Relaxed structures: Fm-3m TaN(100) on P4/mbm Nb3B2(110)

9 cells of TaN(100) on 3 of Nb3B2(110), with [011] along [1-11]; the film is strained by +1.9% and −2.1% in the plane and +0.4% along its normal. The learned potential PET-MAD placed the film on the substrate, for up to three pairs of terminations. DFT then relaxed up to 6 Å on each side of the interface, with the rest of the substrate held and the rest of the film rigid, and the same atoms of each slab alone.

The interface (36 B, 54 N, 54 Nb and 54 Ta atoms), relaxed in r2SCAN+rVV10:
198
Lattice="3.289 8.761 0 -9.867 0 0 0 0 40.32" pbc="T T F"
B -6.575 2.192 7.403
B -3.286 2.192 7.403
B 0.003 2.192 7.403
Nb -8.219 0.683 8.028
Nb -4.93 0.683 8.028
Nb -1.641 0.683 8.028
Nb -8.221 3.697 8.028
Nb -4.932 3.697 8.028
Nb -1.643 3.697 8.028
B -6.577 5.697 8.244
B -3.288 5.697 8.244
B 0.001 5.697 8.244
B -6.577 7.45 8.245
B -3.288 7.45 8.245
B 0.001 7.45 8.245
B -6.578 2.19 9.102
B -3.289 2.19 9.102
B 0 2.19 9.102
Nb -4.932 6.57 9.628
Nb -1.643 6.57 9.628
Nb 1.646 6.57 9.628
Nb -6.577 0.019 10.246
Nb -3.288 0.019 10.246
Nb 0.002 0.019 10.246
Nb -6.577 4.362 10.246
Nb -3.288 4.362 10.246
Nb 0.001 4.362 10.246
Nb -8.222 2.191 10.886
Nb -4.933 2.191 10.886
Nb -1.644 2.191 10.886
B -6.578 6.571 11.546
B -3.289 6.571 11.546
B 0 6.571 11.546
B -6.578 1.265 12.456
B -3.289 1.265 12.456
B 0 1.265 12.456
B -6.578 3.115 12.456
B -3.289 3.115 12.456
B 0 3.115 12.456
Nb -4.934 5.006 12.456
Nb -1.644 5.006 12.456
Nb 1.645 5.006 12.456
Nb -4.933 8.136 12.456
Nb -1.644 8.136 12.456
Nb 1.645 8.136 12.456
B -6.578 6.571 13.381
B -3.289 6.571 13.381
B 0 6.571 13.381
Nb -8.223 2.19 14.021
Nb -4.934 2.19 14.021
Nb -1.644 2.19 14.021
Nb -6.576 0.003 14.649
Nb -6.58 4.377 14.649
Nb -3.289 0 14.654
Nb -3.291 4.384 14.652
Nb 0 4.38 14.654
Nb -6.577 8.757 14.652
Nb -1.649 6.577 15.25
Nb -4.934 6.569 15.268
Nb 1.649 6.563 15.251
B -6.576 2.188 15.915
B -3.284 2.192 15.922
B -0.005 2.185 15.919
Nb -8.21 0.62 16.831
Nb -1.642 0.619 16.842
Nb -4.947 3.756 16.837
Nb -1.648 3.762 16.841
B -0.004 5.616 16.837
B -3.322 5.662 16.833
B -6.548 7.48 16.832
B 0.01 7.524 16.837
Nb -4.928 0.636 16.867
Nb -8.227 3.742 16.865
B -6.551 5.603 16.852
B -3.318 7.538 16.852
B -6.579 2.186 17.76
B -3.273 2.185 17.767
B -0.014 2.191 17.761
Nb 1.657 6.533 18.232
Nb -1.656 6.607 18.223
Nb -4.937 6.571 18.386
Nb -3.31 4.463 19.035
Nb -6.558 8.678 19.035
Nb -6.401 0.028 19.148
Nb -6.759 4.348 19.134
Nb -0.138 4.543 19.245
Nb 0.133 8.602 19.257
Nb -8.303 2.036 19.494
Nb -4.854 2.344 19.508
Nb -1.637 2.189 19.585
Ta 1.611 6.245 21.139
Ta -1.626 6.859 21.108
Ta -5.346 5.126 21.308
Ta -4.557 7.965 21.303
N -0.32 5.166 21.379
N 0.295 7.949 21.392
N -5.778 0.082 21.552
N -7.357 4.265 21.633
Ta -0.902 0.066 21.69
N -8.657 1.174 21.671
N -1.611 2.184 21.728
N -4.533 3.153 21.663
Ta -2.389 4.268 21.685
Ta -3.591 1.197 21.804
Ta -6.594 2.147 21.774
Ta 0.378 3.201 21.799
N -3.507 6.157 21.881
N -6.372 6.944 21.911
Ta -0.589 5.066 23.637
Ta 0.572 7.984 23.649
Ta -5.669 0.213 23.68
Ta -7.642 4.086 23.747
Ta -8.51 1.271 23.763
Ta -1.775 2.102 23.843
Ta -4.62 3.038 23.762
N -0.641 0.252 23.942
N -2.642 4.096 23.938
N -5.544 4.978 23.91
N 1.46 6.065 23.943
N -1.454 7.038 23.948
N -4.338 8.09 23.864
N -3.72 1.096 24.031
N -6.567 2.197 24.022
N 0.232 3.08 24.011
Ta -3.636 6.044 23.964
Ta -6.269 7.031 24.01
N -4.508 3.101 25.948
N -0.631 5.02 25.898
N 0.659 8.047 25.914
N -5.715 0.184 25.999
N -8.485 1.256 25.973
N -1.629 2.177 26.006
N -7.441 4.164 25.975
N -3.374 6.157 26.089
N -6.56 6.903 26.127
Ta -4.516 7.999 26.149
Ta -0.623 0.25 26.191
Ta -3.625 1.16 26.248
Ta 0.441 3.14 26.225
Ta -2.578 4.145 26.197
Ta -5.383 5.056 26.164
Ta 1.264 6.015 26.168
Ta -1.339 7.068 26.2
Ta -6.494 2.215 26.252
Ta -5.884 0.083 28.204
Ta -8.807 1.056 28.204
Ta -1.864 2.03 28.204
Ta -4.787 3.003 28.204
Ta -7.711 3.977 28.204
Ta -0.767 4.95 28.204
Ta -3.691 5.923 28.204
Ta -6.614 6.897 28.204
Ta 0.329 7.87 28.204
N -0.966 0.076 28.409
N -3.89 1.049 28.409
N -6.813 2.023 28.409
N 0.13 2.996 28.409
N -2.793 3.97 28.409
N -5.717 4.943 28.409
N 1.227 5.916 28.409
N -1.697 6.89 28.409
N -4.62 7.863 28.409
N -5.807 0.134 30.413
N -8.73 1.107 30.413
N -1.787 2.08 30.413
N -4.71 3.054 30.413
N -7.634 4.027 30.413
N -0.691 5.001 30.413
N -3.614 5.974 30.413
N -6.538 6.948 30.413
N 0.406 7.921 30.413
Ta -0.877 0.129 30.665
Ta -3.8 1.102 30.665
Ta -6.724 2.076 30.665
Ta 0.22 3.049 30.665
Ta -2.704 4.023 30.665
Ta -5.627 4.996 30.665
Ta 1.316 5.97 30.665
Ta -1.607 6.943 30.665
Ta -4.531 7.916 30.665
Ta -5.92 0.049 32.588
Ta -8.844 1.022 32.588
Ta -1.9 1.996 32.588
Ta -4.824 2.969 32.588
Ta -7.747 3.942 32.588
Ta -0.804 4.916 32.588
Ta -3.728 5.889 32.588
Ta -6.651 6.863 32.588
Ta 0.292 7.836 32.588
N -0.984 0.051 32.95
N -3.907 1.024 32.95
N -6.831 1.998 32.95
N 0.113 2.971 32.95
N -2.811 3.945 32.95
N -5.734 4.918 32.95
N 1.209 5.891 32.95
N -1.714 6.865 32.95
N -4.638 7.838 32.95

The strained slab of Fm-3m TaN(100) alone (54 N and 54 Ta atoms), relaxed in r2SCAN+rVV10:
108
Lattice="3.289 8.761 0 -9.867 0 0 0 0 25.6" pbc="T T F"
N -5.303 0.43 7.025
N -1.321 2.364 7.02
N -3.149 6.259 7.041
N 0.88 8.194 7.028
N -8.255 1.38 7.057
N -4.231 3.333 7.075
N -7.192 4.304 7.074
N -0.202 5.279 7.093
N -6.036 7.235 7.076
Ta -0.393 0.416 7.448
Ta -3.291 1.392 7.428
Ta 0.671 3.309 7.44
Ta -2.208 4.33 7.45
Ta -1.112 7.235 7.444
Ta -3.984 8.238 7.44
Ta -6.224 2.379 7.452
Ta -5.132 5.29 7.453
Ta 1.84 6.287 7.453
Ta -5.456 0.364 9.349
Ta -8.434 1.311 9.364
Ta -1.369 2.316 9.358
Ta -4.447 3.268 9.37
Ta -7.191 4.255 9.377
Ta -0.425 5.219 9.374
Ta -3.199 6.183 9.367
Ta -6.246 7.167 9.367
Ta 0.766 8.126 9.359
N -3.431 1.351 9.547
N -0.558 0.344 9.62
N -6.435 2.255 9.613
N 0.622 3.329 9.57
N -2.416 4.185 9.596
N -5.23 5.28 9.601
N 1.619 6.143 9.585
N -1.246 7.203 9.609
N -4.197 8.122 9.562
N -5.383 0.4 11.575
N -8.31 1.373 11.579
N -1.356 2.346 11.576
N -4.297 3.318 11.584
N -7.197 4.295 11.59
N -0.278 5.268 11.588
N -3.177 6.244 11.582
N -6.12 7.216 11.587
N 0.835 8.189 11.576
Ta -0.433 0.409 11.872
Ta -3.356 1.381 11.857
Ta -6.288 2.346 11.867
Ta 0.667 3.334 11.862
Ta -2.275 4.29 11.86
Ta -5.174 5.286 11.869
Ta 1.746 6.239 11.858
Ta -1.157 7.231 11.871
Ta -4.093 8.19 11.856
Ta -5.709 0.196 13.831
Ta -8.633 1.169 13.831
Ta -1.689 2.142 13.831
Ta -4.613 3.116 13.831
Ta -7.536 4.089 13.831
Ta -0.593 5.063 13.831
Ta -3.516 6.036 13.831
Ta -6.44 7.01 13.831
Ta 0.504 7.983 13.831
N -0.791 0.189 14.035
N -3.715 1.162 14.035
N -6.638 2.135 14.035
N 0.305 3.109 14.035
N -2.619 4.082 14.035
N -5.542 5.056 14.035
N 1.401 6.029 14.035
N -1.522 7.003 14.035
N -4.446 7.976 14.035
N -5.632 0.246 16.039
N -8.556 1.22 16.039
N -1.612 2.193 16.039
N -4.536 3.167 16.039
N -7.459 4.14 16.039
N -0.516 5.114 16.039
N -3.439 6.087 16.039
N -6.363 7.06 16.039
N 0.581 8.034 16.039
Ta -0.702 0.241 16.291
Ta -3.625 1.215 16.291
Ta -6.549 2.188 16.291
Ta 0.394 3.162 16.291
Ta -2.529 4.135 16.291
Ta -5.453 5.109 16.291
Ta 1.491 6.082 16.291
Ta -1.433 7.056 16.291
Ta -4.356 8.029 16.291
Ta -5.746 0.161 18.214
Ta -8.669 1.135 18.214
Ta -1.726 2.108 18.214
Ta -4.649 3.082 18.214
Ta -7.573 4.055 18.214
Ta -0.63 5.028 18.214
Ta -3.553 6.002 18.214
Ta -6.477 6.975 18.214
Ta 0.467 7.949 18.214
N -0.809 0.164 18.576
N -3.732 1.137 18.576
N -6.656 2.11 18.576
N 0.288 3.084 18.576
N -2.636 4.057 18.576
N -5.56 5.031 18.576
N 1.384 6.004 18.576
N -1.54 6.978 18.576
N -4.463 7.951 18.576

The interface (36 B, 54 N, 54 Nb and 54 Ta atoms), relaxed in r2SCAN+rVV10:
198
Lattice="3.289 8.761 0 -9.867 0 0 0 0 40.32" pbc="T T F"
Nb -8.22 2.193 7.444
Nb -4.931 2.193 7.444
Nb -1.642 2.193 7.444
Nb -6.577 0.032 7.793
Nb -3.288 0.032 7.793
Nb 0.001 0.032 7.793
Nb -6.577 4.358 7.796
Nb -3.288 4.358 7.796
Nb 0.001 4.358 7.796
Nb -4.934 6.572 8.606
Nb -1.645 6.572 8.606
Nb 1.644 6.572 8.606
B -6.578 2.191 9.163
B -3.289 2.191 9.163
B 0 2.191 9.163
B -6.579 5.633 10.036
B -3.29 5.633 10.036
B -0.001 5.633 10.036
B -6.579 7.509 10.036
B -3.29 7.509 10.036
B -0.001 7.509 10.036
Nb -8.221 0.63 10.086
Nb -4.932 0.63 10.086
Nb -1.643 0.63 10.086
Nb -8.221 3.753 10.088
Nb -4.932 3.753 10.088
Nb -1.643 3.753 10.088
B -6.578 2.19 11.007
B -3.289 2.19 11.007
B 0 2.19 11.007
Nb -4.934 6.572 11.63
Nb -1.645 6.572 11.63
Nb 1.644 6.572 11.63
Nb -6.578 4.384 12.252
Nb -3.289 4.384 12.252
Nb 0 4.384 12.252
Nb -6.578 8.757 12.252
Nb -3.289 8.757 12.252
Nb 0 8.757 12.252
Nb -8.223 2.19 12.87
Nb -4.934 2.19 12.87
Nb -1.644 2.19 12.87
B -6.578 6.571 13.51
B -3.289 6.571 13.51
B 0 6.571 13.51
B -6.577 1.269 14.44
B -3.294 1.261 14.441
B 0.002 1.266 14.425
B -6.575 3.114 14.445
B -3.289 3.102 14.429
B 0.004 3.104 14.424
Nb -4.939 5.006 14.439
Nb -1.649 5.002 14.422
Nb 1.648 5.007 14.431
Nb -4.929 8.138 14.432
Nb -1.645 8.138 14.43
Nb 1.647 8.14 14.427
B -6.577 6.573 15.365
B -3.294 6.576 15.364
B 0.001 6.577 15.353
Nb -8.215 2.183 16.017
Nb -4.935 2.189 16.004
Nb -1.637 2.184 16.009
Nb 0 0.014 16.613
Nb -6.581 4.404 16.65
Nb -3.291 4.376 16.588
Nb -0.001 4.377 16.574
Nb -3.311 8.754 16.641
Nb 0.011 8.75 16.636
Nb -1.656 6.587 17.24
Nb 1.638 6.588 17.218
Nb -4.95 6.574 17.283
B -6.601 2.189 17.894
B -3.262 2.181 17.875
B -0.004 2.183 17.873
B -3.289 5.639 18.647
B 0.013 5.608 18.636
Nb -4.898 0.649 18.746
B -6.604 7.562 18.689
Nb -8.253 3.752 18.795
Nb -4.953 3.771 18.814
Nb -1.648 3.759 18.762
Nb -1.584 0.661 18.873
B -3.281 7.435 18.859
B -0.019 7.402 18.909
Nb -8.238 0.609 18.952
B -6.646 5.761 18.991
B -3.248 2.157 19.648
B -0.001 2.255 19.614
B -6.545 2.119 19.683
Ta -0.471 5.596 20.77
Ta -3.856 5.86 20.767
Ta -6.701 7.637 20.872
Ta -2.939 8.711 20.993
Ta -7.27 4.882 21.096
Ta 0.077 8.411 21.068
N -8.344 0.036 21.193
N -1.374 0.485 21.38
Ta -1.524 2.684 21.416
Ta -4.639 2.866 21.351
Ta -8.41 2.173 21.476
N -1.814 6.994 21.463
N 1.346 6.573 21.583
N 0.251 4.015 21.836
N -3.02 4.332 21.791
N -5.605 6.075 21.808
N -6.618 3.203 22.016
N -4.615 0.735 22.084
Ta -4.487 8.672 23.337
Ta -0.834 0.912 23.439
Ta -1.648 7.806 23.422
Ta -3.86 1.743 23.743
Ta 1.13 6.726 23.665
N -8.762 1.755 23.779
N -1.831 2.812 23.849
Ta 0.239 3.787 23.843
Ta -2.899 4.744 23.836
Ta -6.851 2.849 23.942
N -4.81 3.748 23.922
N -7.677 4.901 23.923
Ta -5.552 5.816 23.891
N -0.733 5.79 23.936
N -3.578 6.802 23.881
N -6.531 7.755 23.877
N 0.456 8.683 23.965
N -5.973 0.891 24.09
N -4.602 8.691 25.818
N -0.866 0.972 25.85
N -4.001 1.791 25.926
N 1.429 6.835 25.875
N -1.62 7.745 25.89
N -0.016 3.761 26.016
N -2.546 4.906 26.016
N -5.77 5.721 26.036
Ta -8.717 1.917 26.108
Ta -2 2.804 26.083
N -6.624 2.941 26.067
Ta -4.579 3.874 26.087
Ta -7.843 4.774 26.105
Ta -0.576 5.882 26.113
Ta -3.67 6.752 26.089
Ta -6.503 7.816 26.115
Ta -5.994 0.832 26.156
Ta 0.437 8.723 26.161
Ta -1.012 0.87 28.149
Ta -3.935 1.843 28.149
Ta -6.859 2.817 28.149
Ta 0.085 3.79 28.149
Ta -2.839 4.764 28.149
Ta -5.762 5.737 28.149
Ta 1.181 6.711 28.149
Ta -1.742 7.684 28.149
Ta -4.666 8.658 28.149
N -5.961 0.863 28.353
N -8.884 1.837 28.353
N -1.941 2.81 28.353
N -4.865 3.784 28.353
N -7.788 4.757 28.353
N -0.845 5.73 28.353
N -3.768 6.704 28.353
N -6.692 7.677 28.353
N 0.252 8.651 28.353
N -0.935 0.921 30.357
N -3.858 1.894 30.357
N -6.782 2.868 30.357
N 0.162 3.841 30.357
N -2.762 4.815 30.357
N -5.686 5.788 30.357
N 1.258 6.762 30.357
N -1.666 7.735 30.357
N -4.589 8.709 30.357
Ta -5.872 0.916 30.61
Ta -8.795 1.889 30.61
Ta -1.852 2.863 30.61
Ta -4.775 3.836 30.61
Ta -7.699 4.81 30.61
Ta -0.755 5.783 30.61
Ta -3.679 6.757 30.61
Ta -6.602 7.73 30.61
Ta 0.341 8.704 30.61
Ta -1.048 0.836 32.532
Ta -3.972 1.809 32.532
Ta -6.895 2.783 32.532
Ta 0.048 3.756 32.532
Ta -2.876 4.73 32.532
Ta -5.799 5.703 32.532
Ta 1.144 6.677 32.532
Ta -1.779 7.65 32.532
Ta -4.703 8.623 32.532
N -5.979 0.838 32.894
N -8.902 1.812 32.894
N -1.959 2.785 32.894
N -4.882 3.758 32.894
N -7.806 4.732 32.894
N -0.862 5.705 32.894
N -3.786 6.679 32.894
N -6.709 7.652 32.894
N 0.234 8.626 32.894

The interface (36 B, 54 N, 54 Nb and 54 Ta atoms), relaxed in r2SCAN+rVV10:
198
Lattice="3.289 8.761 0 -9.867 0 0 0 0 40.32" pbc="T T F"
Nb -6.578 4.365 7.13
Nb -3.289 4.365 7.13
Nb 0 4.365 7.13
Nb -4.934 6.494 7.763
Nb -1.645 6.494 7.763
Nb 1.644 6.494 7.763
B -6.577 2.279 8.443
B -3.288 2.279 8.443
B 0.001 2.279 8.443
Nb -8.22 0.73 9.108
Nb -4.931 0.73 9.108
Nb -1.642 0.73 9.108
B -6.579 5.634 9.193
B -3.29 5.634 9.193
B -0.001 5.634 9.193
B -6.579 7.468 9.188
B -3.29 7.468 9.188
B -0.001 7.468 9.188
Nb -8.22 3.777 9.257
Nb -4.931 3.777 9.257
Nb -1.642 3.777 9.257
B -6.577 2.168 10.175
B -3.288 2.168 10.175
B 0.001 2.168 10.175
Nb -4.933 6.563 10.755
Nb -1.644 6.563 10.755
Nb 1.645 6.563 10.755
Nb -6.577 0.004 11.32
Nb -3.288 0.004 11.32
Nb 0.001 0.004 11.32
Nb -6.578 4.384 11.4
Nb -3.289 4.384 11.4
Nb 0 4.384 11.4
Nb -8.223 2.178 12.005
Nb -4.934 2.178 12.005
Nb -1.645 2.178 12.005
B -6.578 6.571 12.628
B -3.289 6.571 12.628
B 0 6.571 12.628
B -6.578 1.265 13.553
B -3.289 1.265 13.553
B 0 1.265 13.553
B -6.578 3.115 13.553
B -3.289 3.115 13.553
B 0 3.115 13.553
Nb -4.934 5.006 13.553
Nb -1.644 5.006 13.553
Nb 1.645 5.006 13.553
Nb -4.933 8.136 13.553
Nb -1.644 8.136 13.553
Nb 1.645 8.136 13.553
B -6.585 6.59 14.481
B -3.29 6.59 14.474
B 0.002 6.59 14.479
Nb -8.221 2.182 15.092
Nb -4.926 2.188 15.102
Nb -1.643 2.182 15.096
Nb -6.581 4.403 15.733
Nb -3.288 4.408 15.72
Nb 0.006 4.397 15.724
Nb -6.571 0.01 15.773
Nb -3.281 0.004 15.801
Nb 3.28 8.756 15.79
Nb -4.937 6.598 16.341
Nb -1.638 6.595 16.35
Nb 1.639 6.578 16.407
B -6.574 2.182 16.918
B -3.281 2.194 16.92
B 0.014 2.155 16.917
Nb -1.639 3.783 17.838
Nb -8.204 3.763 17.874
Nb -4.923 3.794 17.895
B -3.295 5.702 17.938
B -3.272 7.518 17.89
Nb -8.203 0.684 18.008
Nb -4.92 0.735 17.997
Nb -1.666 0.726 18.021
B -0.014 5.635 17.995
B -6.607 5.682 17.999
B -6.635 7.49 17.951
B 0.008 7.455 17.975
B 0.036 2.203 18.641
B -6.56 2.286 18.657
B -3.277 2.305 18.666
Nb -4.95 6.754 19.344
Nb -1.679 6.657 19.42
Nb 1.526 6.419 19.62
Nb -0.078 4.013 20.013
Nb -6.395 4.357 20.073
Nb -3.172 4.42 20.085
N -4.791 8.296 20.949
N -1.838 7.45 21.506
N -4.199 1.391 21.749
N -6.914 2.659 21.802
Ta -6.242 0.533 21.874
N -1.057 0.553 21.857
Ta -8.861 1.398 21.942
N 1.248 6.581 21.871
N -0.119 3.348 22.047
Ta -3.78 6.583 22.021
Ta -6.539 7.501 21.958
Ta 0.067 8.357 21.981
Ta -2.133 2.379 22.054
Ta -4.838 3.287 22.131
Ta -8.093 4.527 22.115
N -2.94 4.526 22.145
N -5.935 5.294 22.098
Ta -0.908 5.537 22.075
Ta -1.215 0.557 24.048
Ta -3.939 1.523 24.033
Ta -7.105 2.504 24.018
Ta -1.822 7.401 23.976
Ta -4.771 8.352 24.001
N -6.015 0.61 24.11
Ta 0.096 3.491 24.122
Ta -5.744 5.446 24.111
Ta 0.979 6.352 24.066
N -9.057 1.478 24.192
Ta -3.076 4.443 24.187
N -6.816 7.347 24.173
N 0.175 8.31 24.212
N -1.94 2.608 24.261
N -5.038 3.412 24.288
N -7.764 4.534 24.3
N -1.01 5.37 24.308
N -3.795 6.459 24.262
N -3.992 1.553 26.245
N -6.933 2.533 26.249
N 1.131 6.445 26.245
N -1.798 7.417 26.199
N -4.724 8.386 26.231
N -1.07 0.599 26.256
N 0.026 3.499 26.305
N -2.902 4.502 26.337
N -5.816 5.466 26.308
Ta -5.987 0.604 26.525
Ta -8.91 1.547 26.536
Ta -1.982 2.542 26.538
Ta -4.908 3.495 26.521
Ta -7.822 4.507 26.538
Ta -0.873 5.476 26.523
Ta -3.793 6.476 26.546
Ta -6.724 7.424 26.524
Ta 0.225 8.386 26.538
Ta -1.398 0.393 28.501
Ta -4.322 1.366 28.501
Ta -7.245 2.339 28.501
Ta -0.302 3.313 28.501
Ta -3.226 4.286 28.501
Ta -6.149 5.26 28.501
Ta 0.794 6.233 28.501
Ta -2.129 7.207 28.501
Ta -5.053 8.18 28.501
N -6.348 0.385 28.706
N -9.271 1.359 28.706
N -2.328 2.332 28.706
N -5.251 3.306 28.706
N -8.175 4.279 28.706
N -1.231 5.253 28.706
N -4.155 6.226 28.706
N -7.079 7.2 28.706
N -0.135 8.173 28.706
N -1.321 0.443 30.71
N -4.245 1.417 30.71
N -7.169 2.39 30.71
N -0.225 3.364 30.71
N -3.149 4.337 30.71
N -6.072 5.311 30.71
N 0.871 6.284 30.71
N -2.052 7.258 30.71
N -4.976 8.231 30.71
Ta -6.258 0.439 30.962
Ta -9.182 1.412 30.962
Ta -2.238 2.385 30.962
Ta -5.162 3.359 30.962
Ta -8.085 4.332 30.962
Ta -1.142 5.306 30.962
Ta -4.065 6.279 30.962
Ta -6.989 7.253 30.962
Ta -0.046 8.226 30.962
Ta -1.435 0.358 32.885
Ta -4.359 1.332 32.885
Ta -7.282 2.305 32.885
Ta -0.339 3.279 32.885
Ta -3.262 4.252 32.885
Ta -6.186 5.226 32.885
Ta 0.758 6.199 32.885
Ta -2.166 7.172 32.885
Ta -5.09 8.146 32.885
N -6.365 0.36 33.246
N -9.289 1.334 33.246
N -2.345 2.307 33.246
N -5.269 3.281 33.246
N -8.192 4.254 33.246
N -1.249 5.228 33.246
N -4.173 6.201 33.246
N -7.096 7.175 33.246
N -0.153 8.148 33.246
